Relaxed crystal structures

Sr2BiO4 (Pbam), relaxed in r2SCAN:
{"group": "Pbam", "cell": {"a": 6.163, "b": 10.285, "c": 3.577}, "sites": [["Sr", "4g", 0.0716, 0.3183, 0], ["Bi", "2b", 0, 0, 0.5], ["O", "4g", 0.2233, 0.0477, 0], ["O", "4h", 0.1393, 0.8024, 0.5]]}

Ba2IrO4 (I4/mmm), relaxed in PBEsol:
{"group": "I4/mmm", "cell": {"a": 3.984, "c": 13.189}, "sites": [["Ba", "4e", 0, 0, 0.3548], ["Ir", "2a", 0, 0, 0], ["O", "4c", 0, 0.5, 0], ["O", "4e", 0, 0, 0.1552]]}

MgTi2O4 (Cmcm), no spin, relaxed in r2SCAN:
{"group": "Cmcm", "cell": {"a": 2.879, "b": 9.565, "c": 9.911}, "sites": [["Mg", "4c", 0, 0.119, 0.25], ["Ti", "8f", 0, 0.3727, 0.0698], ["O", "4a", 0, 0, 0], ["O", "4c", 0, 0.4647, 0.25], ["O", "8f", 0, 0.2751, 0.6169]]}

LiTi2O4 (C2/m), relaxed in r2SCAN:
{"group": "C2/m", "cell": {"a": 11.924, "b": 3.984, "c": 6.538, "beta": 106.88}, "sites": [["Li", "4i", 0.0584, 0, 0.3526], ["Ti", "4i", 0.2888, 0, 0.7166], ["Ti", "4i", 0.3871, 0, 0.2937], ["O", "4i", 0.1134, 0, 0.674], ["O", "4i", 0.2274, 0, 0.3468], ["O", "4i", 0.3508, 0, 1.0006], ["O", "4i", 0.4392, 0, 0.6386]]}

Ba2PdO4 (I4/mmm), no spin, relaxed in r2SCAN:
{"group": "I4/mmm", "cell": {"a": 4.07, "c": 13.16}, "sites": [["Ba", "4e", 0, 0, 0.3574], ["Pd", "2a", 0, 0, 0], ["O", "4c", 0, 0.5, 0], ["O", "4e", 0, 0, 0.1543]]}

BiPd2O4 (P-1), relaxed in r2SCAN:
{"group": "P-1", "cell": {"a": 5.735, "b": 6.07, "c": 6.44, "alpha": 114.6, "beta": 95.96, "gamma": 111.5}, "sites": [["Bi", "2i", 0.3594, 0.7409, 0.6488], ["Pd", "1a", 0, 0, 0], ["Pd", "1b", 0, 0, 0.5], ["Pd", "1c", 0, 0.5, 0], ["Pd", "1e", 0.5, 0.5, 0], ["O", "2i", 0.0172, 0.3676, 0.2445], ["O", "2i", 0.141, 0.8962, 0.2273], ["O", "2i", 0.3355, 0.3615, 0.6462], ["O", "2i", 0.3746, 0.1456, 0.9916]]}

PbPt2O4 (P-1), relaxed in r2SCAN:
{"group": "P-1", "cell": {"a": 5.598, "b": 6.144, "c": 6.684, "alpha": 115.55, "beta": 96.9, "gamma": 109.07}, "sites": [["Pb", "2i", 0.3582, 0.7487, 0.6409], ["Pt", "1a", 0, 0, 0], ["Pt", "1b", 0, 0, 0.5], ["Pt", "1c", 0, 0.5, 0], ["Pt", "1e", 0.5, 0.5, 0], ["O", "2i", 0.0187, 0.36, 0.2233], ["O", "2i", 0.1324, 0.8945, 0.2238], ["O", "2i", 0.3344, 0.3349, 0.6578], ["O", "2i", 0.3731, 0.1563, 0.9962]]}
